Relaxed crystal structures

Ba8ZrTi7O24 (I4mm), relaxed in r2SCAN+rVV10:
{"group": "I4mm", "cell": {"a": 7.997, "c": 16.274}, "sites": [["Ba", "8c", 0.246, 0.246, 0], ["Ba", "8c", 0.248, 0.248, 0.2526], ["Zr", "2a", 0, 0, 0.6264], ["Ti", "2a", 0, 0, 0.13], ["Ti", "2a", 0, 0, 0.3782], ["Ti", "2a", 0, 0, 0.8775], ["Ti", "4b", 0, 0.5, 0.1318], ["Ti", "4b", 0, 0.5, 0.3808], ["O", "2a", 0, 0, 0.2449], ["O", "2a", 0, 0, 0.4925], ["O", "2a", 0, 0, 0.752], ["O", "2a", 0, 0, 0.9943], ["O", "4b", 0, 0.5, 0.2447], ["O", "4b", 0, 0.5, 0.4929], ["O", "8d", 0.2489, 0, 0.1229], ["O", "8d", 0.2493, 0, 0.3718], ["O", "8d", 0.2509, 0, 0.873], ["O", "8d", 0.2591, 0, 0.6209]]}

Ba2HfTiO6 (P4mm), relaxed in r2SCAN+rVV10:
{"group": "P4mm", "cell": {"a": 5.735, "c": 4.153}, "sites": [["Ba", "2c", 0.5, 0, 0], ["Hf", "1a", 0, 0, 0.4918], ["Ti", "1b", 0.5, 0.5, 0.5287], ["O", "1a", 0, 0, 0.9885], ["O", "1b", 0.5, 0.5, 0.9649], ["O", "4d", 0.2571, 0.2571, 0.484]]}

Ba2HfTiO6 (Fm-3m), relaxed in r2SCAN+rVV10:
{"group": "Fm-3m", "cell": {"a": 8.141}, "sites": [["Ba", "8c", 0.25, 0.25, 0.25], ["Hf", "4a", 0, 0, 0], ["Ti", "4b", 0.5, 0.5, 0.5], ["O", "24e", 0.2564, 0, 0]]}

BaSrTi2O6 (P4/mmm), relaxed in r2SCAN+rVV10:
{"group": "P4/mmm", "cell": {"a": 3.941, "c": 7.878}, "sites": [["Ba", "1a", 0, 0, 0], ["Sr", "1b", 0, 0, 0.5], ["Ti", "2h", 0.5, 0.5, 0.2549], ["O", "1c", 0.5, 0.5, 0], ["O", "1d", 0.5, 0.5, 0.5], ["O", "4i", 0, 0.5, 0.2583]]}

Ba2SrTi2O7 (I4/mmm), relaxed in r2SCAN+rVV10:
{"group": "I4/mmm", "cell": {"a": 3.952, "c": 21.087}, "sites": [["Ba", "4e", 0, 0, 0.183], ["Sr", "2a", 0, 0, 0], ["Ti", "4e", 0, 0, 0.4074], ["O", "2b", 0, 0, 0.5], ["O", "4e", 0, 0, 0.3144], ["O", "8g", 0, 0.5, 0.0909]]}

Ba2SrTi2O7 (I4/mmm), relaxed in r2SCAN:
{"group": "I4/mmm", "cell": {"a": 3.965, "c": 21.177}, "sites": [["Ba", "4e", 0, 0, 0.1826], ["Sr", "2a", 0, 0, 0], ["Ti", "4e", 0, 0, 0.4075], ["O", "2b", 0, 0, 0.5], ["O", "4e", 0, 0, 0.3149], ["O", "8g", 0, 0.5, 0.0908]]}

Ba6PtTi5O18 (P3m1), relaxed in r2SCAN+rVV10:
{"group": "P3m1", "cell": {"a": 5.709, "c": 14.031}, "sites": [["Ba", "1a", 0, 0, 0], ["Ba", "1a", 0, 0, 0.3071], ["Ba", "1b", "1/3", "2/3", 0.1536], ["Ba", "1b", "1/3", "2/3", 0.6541], ["Ba", "1c", "2/3", "1/3", 0.4973], ["Ba", "1c", "2/3", "1/3", 0.8083], ["Pt", "1a", 0, 0, 0.7483], ["Ti", "1a", 0, 0, 0.5528], ["Ti", "1b", "1/3", "2/3", 0.3993], ["Ti", "1b", "1/3", "2/3", 0.9018], ["Ti", "1c", "2/3", "1/3", 0.0547], ["Ti", "1c", "2/3", "1/3", 0.2457], ["O", "3d", 0.1667, 0.8333, 0.4877], ["O", "3d", 0.1704, 0.8296, 0.8308], ["O", "3d", 0.4977, 0.5023, 0.3276], ["O", "3d", 0.4996, 0.5004, 0.9903], ["O", "3d", 0.8166, 0.1834, 0.159], ["O", "3d", 0.8478, 0.1522, 0.6558]]}

BaCaTi2O6 (Amm2), relaxed in r2SCAN+rVV10:
{"group": "Amm2", "cell": {"a": 3.846, "b": 7.672, "c": 8.425}, "sites": [["Ba", "2a", 0, 0, 0], ["Ca", "2a", 0, 0, 0.445], ["Ti", "4e", 0.5, 0.2407, 0.7321], ["O", "2b", 0.5, 0, 0.2482], ["O", "2b", 0.5, 0, 0.7872], ["O", "4d", 0, 0.2436, 0.2678], ["O", "4e", 0.5, 0.2168, 0.5201]]}

BaCaTi2O6 (Amm2), relaxed in r2SCAN+rVV10:
{"group": "Amm2", "cell": {"a": 7.785, "b": 5.559, "c": 5.599}, "sites": [["Ba", "2a", 0, 0, 0], ["Ca", "2b", 0.5, 0, 0.036], ["Ti", "4c", 0.2579, 0, 0.5122], ["O", "2a", 0, 0, 0.4898], ["O", "2b", 0.5, 0, 0.472], ["O", "8f", 0.2634, 0.2499, 0.234]]}
